Relaxed structures: amorphous SiO2/HfO2 with an oxide layer of 75% Ge and 25% W

Each slab has the added oxide between SiO2 below and HfO2 above. Learned potentials melted, quenched and relaxed it. DFT then relaxed only its middle, for up to 12 steps.

A slab (Ge6Hf24O114Si24W2), relaxed in r2SCAN:
170
Lattice="10.5 0 0 0 10.5 0 0 0 29" pbc="T T F"
O 7.79 6.24 5.01
O 10.41 6.859 5
O 4.939 6.402 5.062
O 6.233 4.165 5.235
O 9.533 4.225 5.341
O 2.525 7.428 5.385
O 0.733 9.463 5.372
O 2.498 0.951 5.55
O 7.831 2.153 5.632
Si 6.339 5.727 5.565
Si 9.263 5.832 5.593
O 10.414 1.648 5.657
Si 0.988 7.881 5.721
O 5.089 1.95 5.794
Si 1.001 0.464 5.998
Si 6.422 2.822 6.103
Si 9.294 2.764 6.066
Si 3.802 6.824 6.177
Si 3.625 1.691 6.462
O 2.949 3.075 6.949
O 4.55 7.909 7.142
O 3.467 5.588 7.21
O 6.349 5.993 7.172
O 9.305 6.053 7.217
O 0.857 7.606 7.323
O 0.977 0.293 7.604
O 1.061 4.887 7.56
O 7.126 8.416 7.647
O 3.947 0.714 7.695
O 9.174 3.035 7.69
O 6.599 3.22 7.69
Si 2.572 4.368 7.823
Si 5.906 7.375 7.877
Si 0.24 6.236 7.953
O 9.079 9.995 8.335
O 6.504 0.295 8.44
Si 7.905 3.385 8.667
Si 7.565 9.588 8.666
Si 4.969 0.59 8.938
Si 0.078 10.189 8.884
O 2.783 4.151 9.403
O 5.519 7.286 9.424
O 7.814 4.825 9.491
O 0.573 6.318 9.509
O 0.224 8.825 9.805
O 4.326 9.887 9.818
O 0.148 0.891 9.935
O 5.025 1.883 9.933
O 8.409 2.41 9.906
O 7.373 9.01 10.183
O 0.502 3.361 10.497
Si 9.894 2.162 10.561
Si 0.043 7.39 10.592
Si 6.249 7.941 10.713
Si 2.054 3.757 10.806
Si 7.919 5.58 10.953
O 9.186 6.581 10.988
O 2.992 2.589 11.45
O 6.833 6.664 11.427
Si 4.153 9.672 11.423
Si 4.502 2.008 11.48
O 5.276 8.589 11.808
O 2.699 9.154 11.801
O 2.065 4.926 11.923
O 0.785 7.476 11.995
O 9.654 1.871 12.11
O 7.53 4.48 12.116
O 4.444 0.557 12.172
O 5.578 2.793 12.392
O 4.818 5.238 12.373
Si 6.053 4.283 12.79
Si 1.97 8.162 12.844
Ge 3.241 5.361 13.154
O 7.737 0.121 13.271
O 2.992 7.053 13.421
Ge 8.876 1.421 13.547
O 1.369 8.943 14.099
O 6.14 4.471 14.431
O 8.5 2.879 14.52
O 3.215 4.516 14.663
Ge 7.555 9.664 14.747
O 10.12 0.968 14.754
O 6.122 8.672 14.907
O 8.866 8.587 14.98
O 0.691 3.594 15.513
Ge 9.866 2.533 15.623
Hf 0.209 8.641 15.627
O 7.398 0.365 15.981
O 4.749 6.732 16.136
O 4.108 9.872 16.12
O 3.593 2.042 16.246
W 5.923 4.546 16.248
Hf 2.467 3.698 16.373
O 0.54 6.881 16.454
W 5.196 8.398 16.515
O 6.637 3.032 16.753
O 7.155 5.647 16.849
O 0.528 10.005 16.916
Ge 3.832 0.691 17.278
O 9.406 2.235 17.32
O 4.403 4.518 17.274
Hf 7.554 1.251 17.694
O 6.578 8.598 17.664
O 1.657 2.518 17.931
O 1.964 5.037 17.98
O 5.435 0.859 18.131
Ge 0.426 6.277 18.096
O 9.546 5.032 18.244
O 4.07 8.374 18.165
O 2.563 0.123 18.401
Hf 0.518 0.84 18.374
O 8.991 0.091 18.522
O 9.521 7.494 18.655
Hf 3.689 6.201 18.788
Hf 7.762 6.241 18.805
O 5.706 6.45 18.957
O 1.706 7.27 18.969
O 7.356 2.34 19.459
Hf 2.067 3.473 19.748
Hf 2.509 8.968 19.73
Hf 9.28 3.573 19.773
Hf 5.635 8.446 19.829
Hf 8.999 9.079 19.806
O 3.789 2.345 19.888
O 0.236 2.168 19.974
Hf 5.502 1.553 20.091
O 0.527 9.828 20.062
O 3.53 4.901 20.208
O 7.751 4.899 20.226
O 7.524 7.697 20.156
O 0.444 4.728 20.312
O 4.268 10.149 20.315
O 7.109 10.153 20.269
O 3.865 7.555 20.398
O 2.175 3.565 21.913
O 5.673 3.563 21.913
O 9.174 3.564 21.914
O 2.172 8.814 21.915
O 5.674 8.814 21.916
O 9.174 8.814 21.916
O 2.175 0.839 22.109
O 5.676 0.839 22.109
O 9.174 0.838 22.114
O 2.177 6.09 22.106
O 5.673 6.089 22.11
O 9.175 6.087 22.113
Hf 0.425 4.976 22.397
Hf 3.925 4.975 22.398
Hf 7.423 4.976 22.398
Hf 0.424 10.225 22.401
Hf 3.924 10.226 22.398
Hf 7.424 10.225 22.403
Hf 2.176 2.312 23.496
Hf 5.675 2.31 23.497
Hf 9.174 2.31 23.498
Hf 2.176 7.559 23.497
Hf 5.674 7.56 23.499
Hf 9.175 7.56 23.499
O 0.425 1.163 23.924
O 3.926 1.163 23.923
O 7.423 1.163 23.928
O 0.425 3.602 23.867
O 3.924 3.603 23.869
O 7.42 3.602 23.869
O 0.427 6.41 23.922
O 3.925 6.412 23.925
O 7.423 6.413 23.923
O 0.424 8.85 23.871
O 3.92 8.853 23.868
O 7.424 8.852 23.874

A slab (Ge6Hf24O114Si24W2), relaxed in r2SCAN:
170
Lattice="10.5 0 0 0 10.5 0 0 0 30" pbc="T T F"
O 7.074 5.351 5.441
O 8.519 3.264 5.511
O 4.987 6.878 5.601
O 9.658 9.838 5.632
O 0.181 1.954 5.78
O 0.359 4.674 5.792
O 10.15 7.222 5.803
O 5.812 2.971 5.879
O 3.707 4.437 5.915
O 2.232 6.563 5.87
O 7.643 7.976 5.881
Si 7.146 3.866 6.109
Si 6.57 6.749 6.091
Si 9.993 3.36 6.203
Si 3.713 6.039 6.263
Si 9.18 8.419 6.308
Si 0.029 0.477 6.431
Si 0.732 6.16 6.372
O 3.584 1.677 6.524
Si 4.358 3.107 6.612
O 1.559 10.446 6.64
Si 2.772 0.63 7.482
O 7.267 3.893 7.734
O 6.54 6.491 7.679
O 9.819 3.483 7.814
O 9.779 0.637 7.876
O 3.912 6.239 7.867
O 9.44 8.628 7.927
O 0.684 6.24 8.002
O 6.278 10.006 7.994
O 3.672 9.899 8.084
O 4.418 3.445 8.183
O 2.139 1.494 8.71
Si 8.556 4.02 8.689
Si 5.299 6.483 8.691
Si 5.045 9.565 8.92
O 8.817 5.601 9.012
Si 9.726 9.904 8.952
O 5.186 7.985 9.332
Si 10.327 6.167 9.365
Si 4.487 3.914 9.736
O 5.33 5.32 9.8
O 0.591 10.104 9.815
O 8.463 9.917 9.941
O 8.413 3.049 9.976
Si 1.371 1.033 10.059
O 0.705 5.191 10.322
O 10.197 7.495 10.307
O 4.849 10.472 10.26
O 3.001 4.056 10.387
O 0.358 2.189 10.526
O 5.248 2.951 10.809
Si 9.387 2.474 11.146
O 2.463 0.787 11.209
Si 2.01 4.978 11.258
O 3.328 8.793 11.43
Si 3.747 10.343 11.435
Si 8.409 10.085 11.546
O 2.904 6.264 11.71
O 8.915 1.093 11.851
Si 10.209 7.653 11.945
O 6.895 9.917 12.045
O 9.406 3.615 12.259
O 9.256 8.911 12.271
Si 5.571 3.271 12.374
Si 2.73 7.707 12.443
O 6.477 4.601 12.492
O 9.729 6.237 12.6
O 1.152 7.995 12.562
O 1.323 4.481 12.672
O 4.351 0.28 12.866
O 6.438 2.086 13.046
Si 10.232 4.742 13.037
Ge 6.048 0.402 13.187
O 4.175 3.474 13.222
Ge 6.395 6.163 13.299
O 3.533 7.899 13.846
O 4.977 5.685 14.47
O 9.88 4.493 14.586
O 6.474 10.176 14.681
W 3.42 3.898 14.905
O 2.404 2.562 15.168
O 2.398 5.297 15.24
Ge 4.386 7.189 15.206
O 0.778 7.328 15.235
O 8.606 6.731 15.941
O 5.845 7.791 15.908
Ge 9.28 5.126 16.075
Ge 6.043 10.474 16.333
O 6.062 1.736 16.41
O 4.459 3.864 16.425
O 3.298 7.264 16.581
W 1.494 6.83 16.684
O 4.472 10.041 16.934
O 8.087 4.262 16.953
O 0.346 5.245 16.992
Hf 7.363 7.555 17.195
O 7.329 9.656 17.219
Ge 5.086 2.638 17.525
O 0.927 8.203 17.702
O 3.838 1.914 18.535
O 6.683 6.226 18.567
O 2.093 5.855 18.682
O 8.773 8.217 18.689
O 6.003 3.425 18.777
O 2.194 0.369 18.893
O 9.512 3.19 18.876
Hf 4.182 10.065 18.912
O 9.462 0.292 19.047
O 6.061 0.677 19.033
Hf 7.806 4.394 19.006
O 9.402 5.734 19.04
Hf 0.544 4.609 19.135
Hf 0.659 9.661 19.2
O 5.715 8.633 19.252
Hf 7.575 9.792 19.395
O 2.974 8.571 19.58
O 1.011 2.994 20.276
Hf 2.6 1.799 20.441
Hf 9.507 1.83 20.406
Hf 2.386 6.922 20.395
Hf 6.036 6.997 20.402
Hf 5.895 2.062 20.507
Hf 9.28 7.138 20.461
O 0.522 8.192 20.514
O 7.716 3.022 20.597
O 4.144 3.051 20.798
O 4.226 6.168 20.842
O 4.211 0.429 20.884
O 0.704 0.493 20.934
O 0.668 5.665 20.905
O 7.626 5.697 20.887
O 7.645 8.32 20.891
O 7.765 0.57 20.969
O 2.446 1.667 22.57
O 5.951 1.663 22.569
O 9.448 1.666 22.573
O 2.445 6.917 22.571
O 5.95 6.914 22.567
O 9.451 6.915 22.567
O 2.449 4.388 22.766
O 5.949 4.386 22.759
O 9.45 4.386 22.768
O 2.448 9.639 22.768
O 5.95 9.635 22.762
O 9.448 9.638 22.763
Hf 7.7 5.501 23.049
Hf 0.697 0.253 23.055
Hf 4.2 0.251 23.052
Hf 7.699 0.253 23.053
Hf 0.7 5.503 23.055
Hf 4.199 5.502 23.051
Hf 2.449 2.915 24.155
Hf 5.949 2.916 24.152
Hf 9.448 2.915 24.159
Hf 2.448 8.166 24.156
Hf 5.949 8.164 24.152
Hf 9.448 8.164 24.153
O 0.699 1.621 24.53
O 4.198 1.619 24.524
O 7.699 1.62 24.529
O 0.697 6.87 24.529
O 4.201 6.868 24.525
O 7.7 6.87 24.522
O 0.699 4.063 24.582
O 4.2 4.061 24.578
O 7.695 4.063 24.579
O 0.696 9.313 24.58
O 4.2 9.31 24.579
O 7.698 9.312 24.58

A slab (Ge6Hf24O114Si24W2), relaxed in r2SCAN:
170
Lattice="10.5 0 0 0 10.5 0 0 0 30" pbc="T T F"
O 1.726 0.815 5.484
O 8.563 4.352 5.538
O 8.873 7.211 5.617
O 9.904 9.843 5.606
O 4.494 1.259 5.683
O 7.326 1.817 5.808
O 9.898 2.016 5.843
O 2.766 3.223 5.866
Si 0.227 0.651 6.146
O 5.592 3.574 6.089
O 6.58 5.995 6.147
Si 2.967 1.622 6.177
Si 8.563 2.838 6.224
Si 8.208 5.837 6.194
Si 5.797 2.002 6.351
O 1.761 5.754 6.37
Si 9.53 8.482 6.433
Si 2.728 4.519 6.819
Si 5.654 4.928 6.955
O 0.451 7.987 6.987
O 4.114 5.325 7.081
Si 1.43 6.865 7.521
O 8.553 8.902 7.646
O 0.432 0.506 7.762
O 2.876 1.287 7.771
O 8.455 3.114 7.837
O 8.64 5.703 7.765
O 5.712 1.647 7.922
O 2.188 3.916 8.234
O 2.737 7.598 8.152
O 6.353 4.644 8.401
Si 7.969 4.474 8.612
Si 1.719 0.686 8.746
O 0.811 6.047 8.773
Si 8.082 9.222 9.144
O 6.681 10.021 9.064
Si 5.984 0.936 9.335
O 2.328 9.847 9.409
Si 1.754 4.898 9.486
Si 2.806 8.34 9.6
O 1.195 1.579 9.969
O 7.715 7.887 10.014
O 9.19 10.055 9.985
O 8.443 4.468 10.123
O 6.955 1.907 10.2
O 4.702 0.589 10.294
O 3.084 5.393 10.317
O 4.224 7.843 10.309
O 0.818 4.196 10.564
O 1.941 7.637 10.836
Si 3.314 6.759 11.212
Si 1.298 1.365 11.574
Si 7.772 7.703 11.608
Si 9.376 10.166 11.603
Si 8.291 4.675 11.71
Si 7.14 1.902 11.816
O 0.42 0.027 11.947
Si 4.354 0.836 11.871
O 2.882 1.517 11.87
O 7.66 6.135 11.946
O 8.296 0.782 12.155
Si 0.594 4.079 12.154
O 9.032 8.647 12.161
O 7.49 3.404 12.304
O 0.538 2.493 12.433
O 5.672 1.608 12.454
O 9.675 4.733 12.506
O 6.614 8.303 12.608
O 3.736 6.54 12.741
O 1.674 4.808 13.045
O 4.126 10.164 12.974
Ge 7.308 8.332 14.2
Hf 2.845 5.656 14.294
Si 3.615 10.449 14.5
O 2.761 1.319 14.653
O 8.517 7.117 14.674
O 3.773 3.994 14.829
O 2.731 9.14 14.822
O 7.562 9.874 14.903
O 1.43 6.785 15.22
O 5.991 7.652 15.255
O 4.846 0.04 15.524
Ge 2.891 2.753 15.667
O 1.302 3.541 15.816
Ge 1.577 8.37 15.832
O 0.058 9.26 15.935
O 3.913 6.285 16.292
Ge 8.488 6.659 16.355
O 9.513 1.671 16.477
Hf 6.409 10.063 16.509
O 9.631 5.455 16.782
Ge 10.39 0.224 16.905
Hf 10.223 3.497 16.937
O 7.001 5.765 16.889
W 5.396 6.964 16.869
O 7.979 8.276 17.141
O 6.918 1.284 17.159
O 1.437 0.855 17.269
O 3.477 2.46 17.279
O 2.31 8.356 17.487
O 5.132 8.615 17.5
O 9.532 10.083 18.409
O 8.62 3.47 18.541
O 0.7 3.152 18.642
O 5.511 6.313 18.706
Hf 2.404 1.819 18.806
Hf 7.486 1.76 18.936
O 0.435 7.267 18.882
Ge 8.248 8.729 18.909
O 6.145 3.3 18.961
O 6.897 9.972 19.011
Hf 7.267 5.04 19.129
O 8.198 6.908 19.236
W 2.008 8.181 19.28
O 1.647 10.08 19.412
O 4.111 1.108 19.735
O 2.878 6.619 19.773
O 3.118 3.469 19.878
O 3.804 8.79 20.087
O 9.07 1.484 20.243
Hf 10.153 3.342 20.383
Hf 5.297 10.128 20.421
Hf 10.4 10.395 20.426
Hf 4.839 3.049 20.459
Hf 9.901 6.66 20.527
Hf 4.742 6.889 20.493
O 9.038 8.783 20.519
O 8.708 4.9 20.589
O 6.323 1.444 20.88
O 1.005 1.634 20.904
O 5.899 5.042 20.855
O 0.7 5.054 20.925
O 6.131 8.324 20.975
O 0.991 8.354 20.994
O 4.988 3.233 22.574
O 10.238 3.233 22.568
O 4.986 6.736 22.574
O 10.236 6.735 22.569
O 4.985 10.234 22.575
O 10.236 10.233 22.569
O 2.267 3.234 22.767
O 7.515 3.235 22.771
O 2.265 6.734 22.768
O 7.513 6.737 22.772
O 2.264 10.235 22.768
O 7.513 10.235 22.771
Hf 1.153 1.485 23.052
Hf 6.402 1.486 23.059
Hf 1.154 4.983 23.052
Hf 6.404 4.985 23.058
Hf 1.152 8.484 23.052
Hf 6.4 8.486 23.061
Hf 3.739 3.233 24.158
Hf 8.991 3.234 24.156
Hf 3.736 6.733 24.158
Hf 8.989 6.735 24.155
Hf 3.736 10.234 24.159
Hf 8.989 10.234 24.155
O 5.033 1.484 24.531
O 10.284 1.485 24.523
O 5.033 4.984 24.528
O 10.285 4.982 24.523
O 5.032 8.484 24.533
O 10.284 8.485 24.526
O 2.591 1.485 24.581
O 7.844 1.485 24.584
O 2.592 4.984 24.582
O 7.845 4.987 24.583
O 2.591 8.484 24.58
O 7.844 8.486 24.584

A slab (Ge6Hf24O114Si24W2), relaxed in r2SCAN:
170
Lattice="10.5 0 0 0 10.5 0 0 0 29" pbc="T T F"
O 9.453 1.031 5.016
O 2.692 1.472 5.028
O 0.976 9.902 5.008
O 9.105 8.671 5.215
O 3.424 9.337 5.201
O 3.265 4.152 5.251
O 4.354 6.725 5.274
O 8.498 3.562 5.397
Si 9.963 10.041 5.527
O 0.69 3.065 5.646
Si 2.359 10.477 5.623
O 5.934 4.643 5.686
O 8.193 6.123 5.741
Si 9.647 2.476 5.811
Si 2.338 2.895 5.778
Si 4.397 5.188 5.889
Si 4.208 8.184 6.021
Si 7.524 4.675 6.126
Si 8.807 7.499 6.348
O 5.645 8.907 6.3
O 9.979 10.101 7.15
O 10.143 7.243 7.211
O 2.252 0.192 7.255
O 2.799 2.696 7.335
O 9.347 2.107 7.374
O 3.351 7.867 7.374
O 7.481 0.161 7.501
O 3.961 5.355 7.457
O 7.769 8.031 7.455
Si 6.704 9.219 7.485
O 7.533 4.379 7.712
Si 9.003 0.622 7.931
Si 2.952 1.328 8.2
Si 3.072 6.487 8.21
O 1.5 6.109 8.343
O 4.458 0.77 8.463
Si 0 6.59 8.646
O 9.597 5.292 8.984
O 5.982 9.297 8.972
Si 8.223 4.467 9.15
O 9.07 0.579 9.532
O 2.055 1.442 9.524
Si 5.427 0.181 9.638
O 3.773 6.749 9.638
O 8.517 3.071 9.879
O 10.367 7.572 9.943
O 6.571 1.275 10.007
O 7.13 5.189 10.081
Si 8.106 1.597 10.37
O 1.312 3.662 10.814
Si 1.69 2.097 10.941
O 4.656 10.423 11.044
Si 4.045 6.567 11.204
Si 7.112 5.881 11.522
Si 10.046 7.149 11.498
O 0.493 1.272 11.637
O 5.635 6.575 11.586
O 8.457 6.795 11.606
O 3.247 5.234 11.655
O 0.566 5.932 11.833
O 8.387 1.438 11.944
O 3.016 2.058 11.867
Si 1.709 4.791 11.914
O 3.316 7.76 12.013
Ge 3.97 0.744 12.434
O 10.37 8.317 12.585
Si 9.809 1.48 12.732
O 7.234 4.843 12.772
O 2.961 10.062 13.238
O 1.718 4.156 13.398
Si 3.608 8.568 13.366
O 5.207 8.86 13.447
O 10.004 2.893 13.486
O 4.992 1.514 13.605
O 7.867 8.661 13.647
O 9.825 0.284 13.82
Ge 9.539 9.071 13.928
Si 6.894 4.971 14.351
Ge 6.428 8.109 14.399
O 6.141 6.4 14.567
O 3.143 7.816 14.712
O 5.949 3.752 14.815
W 0.701 3.558 14.873
Ge 5.391 2.152 15.161
O 8.192 4.977 15.322
O 1.966 2.485 15.584
O 0.596 5.109 15.61
O 9.892 8.684 15.58
O 6.43 0.843 15.761
O 9.844 2.808 16.014
O 6.206 8.653 16.041
O 1.653 9.973 16.2
Hf 2.984 8.524 16.538
O 4.416 2.434 16.612
Ge 8.666 3.908 16.64
O 4.124 10.161 16.749
Hf 2.628 1.111 16.934
W 6.423 10.139 17.186
O 7.347 2.989 17.279
Hf 10.333 9.559 17.294
O 8.183 10.289 17.333
O 0.608 0.941 17.828
O 9.352 4.864 17.968
O 1.397 8.168 18.002
O 3.928 7.786 18.136
O 4.411 4.978 18.173
Hf 5.611 3.366 18.277
O 5.751 0.919 18.448
O 1.646 4.965 18.4
O 9.417 8.092 18.433
O 6.504 8.609 18.491
Hf 0.3 6.372 18.689
O 2.88 1.187 18.915
O 6.774 4.952 18.885
Hf 5.474 6.637 18.923
O 9.442 0.009 19.784
Hf 0.831 1.284 19.764
Hf 8.478 4.469 19.833
Hf 2.974 4.689 19.802
O 9.481 2.579 19.898
O 4.384 3.088 19.899
Hf 2.826 8.286 19.887
Hf 8.057 8.506 19.855
Hf 4.51 0.993 20.14
Ge 8.226 1.264 20.201
O 9.507 6.1 20.163
O 6.983 2.655 20.253
O 4.12 6.485 20.304
O 1.582 6.638 20.34
O 4.268 9.614 20.251
O 1.633 3.05 20.436
O 6.901 6.915 20.388
O 1.521 9.937 20.403
O 7.035 10.295 20.442
O 2.904 1.271 22.031
O 8.155 1.27 22.032
O 2.904 4.764 22.029
O 8.153 4.767 22.034
O 2.902 8.27 22.026
O 8.152 8.268 22.032
O 0.376 1.273 22.227
O 5.626 1.266 22.221
O 0.374 4.769 22.225
O 5.625 4.763 22.226
O 0.374 8.27 22.227
O 5.624 8.264 22.223
Hf 1.494 3.021 22.515
Hf 6.744 3.015 22.514
Hf 1.489 6.519 22.51
Hf 6.74 6.514 22.514
Hf 1.49 10.021 22.513
Hf 6.741 10.016 22.513
Hf 4.158 1.264 23.614
Hf 9.407 1.27 23.618
Hf 4.155 4.762 23.615
Hf 9.406 4.767 23.618
Hf 4.153 8.264 23.612
Hf 9.403 8.267 23.617
O 0.055 3.021 24.043
O 2.863 3.019 23.99
O 5.305 3.011 24.039
O 8.112 3.018 23.99
O 0.051 6.517 24.039
O 2.859 6.519 23.982
O 5.3 6.513 24.038
O 8.108 6.521 23.989
O 0.052 10.02 24.038
O 2.86 10.016 23.986
O 5.302 10.015 24.036
O 8.11 10.018 23.989

A slab (Ge6Hf24O114Si24W2), relaxed in r2SCAN:
170
Lattice="10.5 0 0 0 10.5 0 0 0 30" pbc="T T F"
O 9.097 1.572 5.424
O 8.231 4.339 5.513
O 7.171 6.848 5.514
O 8.261 9.441 5.57
O 0.413 10.182 5.813
Si 9.341 0.075 6.075
Si 8.939 3.014 6.216
O 5.529 4.785 6.185
Si 7.1 5.345 6.194
Si 7.196 8.347 6.202
O 5.653 8.899 6.22
O 3.192 10.084 6.165
O 5.599 0.946 6.398
O 2.897 3.779 6.637
O 10.487 3.394 6.727
Si 4.717 10.113 6.785
Si 1.708 10.411 6.797
O 1.726 1.472 7.236
O 7.702 2.66 7.24
Si 4.393 4.19 7.243
Si 1.526 3.075 7.301
Si 6.295 1.896 7.537
O 9.164 0.213 7.693
O 7.702 8.119 7.731
O 7.541 5.536 7.754
O 5.116 2.912 7.939
O 1.435 9.415 8.053
O 4.487 10.1 8.394
O 4.138 5.215 8.476
O 6.744 0.899 8.728
Si 7.386 6.855 8.698
O 1.603 3.578 8.834
Si 8.28 0.438 9.013
O 5.848 6.997 9.197
O 1.582 7.098 9.459
Si 1.62 8.735 9.517
Si 4.843 5.875 9.75
O 9.131 1.468 9.914
O 8.407 6.715 9.923
O 8.041 9.639 9.967
Si 4.247 10.145 10.001
O 3.061 9.07 10.178
Si 1.024 3.653 10.322
O 9.927 3.859 10.44
O 3.61 1.019 10.57
O 5.634 4.793 10.594
O 0.52 9.113 10.686
Si 2.208 6.397 10.81
O 3.8 6.513 10.764
Si 8.939 2.683 10.948
O 7.411 3.148 10.866
O 5.562 9.857 10.898
O 1.752 4.886 11.017
O 1.348 2.26 11.053
Si 7.101 9.548 11.293
Si 8.241 6.881 11.53
Si 2.672 1.648 11.735
Si 6.68 4.32 11.69
O 7.137 8.023 11.839
O 1.726 7.221 12.099
Si 0.476 8.233 12.086
O 7.712 5.487 12.152
O 9.63 7.344 12.175
O 7.759 0.017 12.418
O 3.503 2.889 12.351
O 9.193 2.376 12.519
O 2.141 0.634 12.874
O 5.951 3.788 13.015
O 0.62 9.086 13.427
Ge 8.711 1.023 13.504
Si 4.626 2.996 13.497
O 5.041 1.438 13.754
Si 1.154 0 14.01
O 10.244 0.768 14.278
O 6.374 9.386 14.591
O 4.052 3.838 14.728
O 7.654 1.208 14.894
Ge 5.963 0.666 14.995
O 1.354 4.106 15.343
O 1.965 10.419 15.395
O 8.787 3.998 15.918
O 8.314 7.286 15.878
W 6.701 8.241 15.971
O 6.065 2.695 16.138
Ge 2.967 3.949 16.076
O 4.855 0.233 16.255
O 5.315 7.245 16.258
Ge 0.014 4.013 16.451
O 3.02 2.403 16.924
W 7.253 3.687 16.913
Hf 2.999 0.487 16.975
O 3.402 5.308 17.033
O 0.105 5.727 17.115
O 0.12 2.486 17.235
O 6.484 5.225 17.207
Ge 9.551 7.213 17.174
O 10.194 8.796 17.399
O 6.819 9.216 17.386
Hf 4.759 6.035 18.316
O 7.234 3.018 18.584
O 3.853 7.896 18.621
O 1.761 10.4 18.615
O 8.873 6.664 18.681
O 4.208 0.451 18.823
O 4.66 3.93 19.022
O 9.472 4.003 19.032
O 9.85 0.382 19.127
O 1.53 3.979 19.141
O 6.293 7.327 19.093
Ge 0.252 9.254 19.133
O 1.043 7.523 19.197
O 6.721 0.417 19.266
Hf 0.099 2.293 19.271
Hf 5.461 9.179 19.334
Hf 5.417 2.092 19.41
Hf 0.179 5.616 19.475
O 3.895 5.906 20.203
O 9.242 8.853 20.224
Hf 3.031 4.048 20.447
Hf 7.867 7.21 20.438
Hf 2.726 7.573 20.401
Hf 8.276 0.226 20.485
Hf 2.778 0.388 20.466
Hf 8.053 3.927 20.558
O 9.112 2.132 20.701
O 3.901 2.151 20.726
O 1.391 1.95 20.835
O 4.009 9.216 20.784
O 6.754 5.497 20.921
O 9.297 5.667 20.922
O 6.792 9.058 20.948
O 1.376 9.318 20.874
O 6.581 2.393 20.991
O 1.565 5.704 20.991
O 2.623 0.396 22.589
O 7.875 0.404 22.596
O 2.626 3.9 22.59
O 7.876 3.894 22.595
O 2.625 7.398 22.594
O 7.875 7.398 22.595
O 0.096 0.398 22.784
O 5.347 0.399 22.785
O 0.098 3.899 22.786
O 5.348 3.897 22.788
O 0.096 7.399 22.788
O 5.349 7.398 22.789
Hf 1.212 2.149 23.071
Hf 6.465 2.148 23.081
Hf 1.213 5.649 23.076
Hf 6.462 5.647 23.078
Hf 1.213 9.149 23.075
Hf 6.462 9.15 23.076
Hf 3.876 0.397 24.174
Hf 9.128 0.398 24.179
Hf 3.876 3.896 24.177
Hf 9.128 3.897 24.18
Hf 3.877 7.397 24.178
Hf 9.127 7.398 24.178
O 2.582 2.149 24.544
O 2.582 9.152 24.549
O 7.832 9.152 24.549
O 5.023 2.146 24.603
O 10.276 2.147 24.599
O 7.833 2.151 24.558
O 2.582 5.649 24.551
O 5.024 5.647 24.602
O 7.833 5.649 24.551
O 10.274 5.648 24.602
O 5.023 9.148 24.6
O 10.274 9.148 24.602
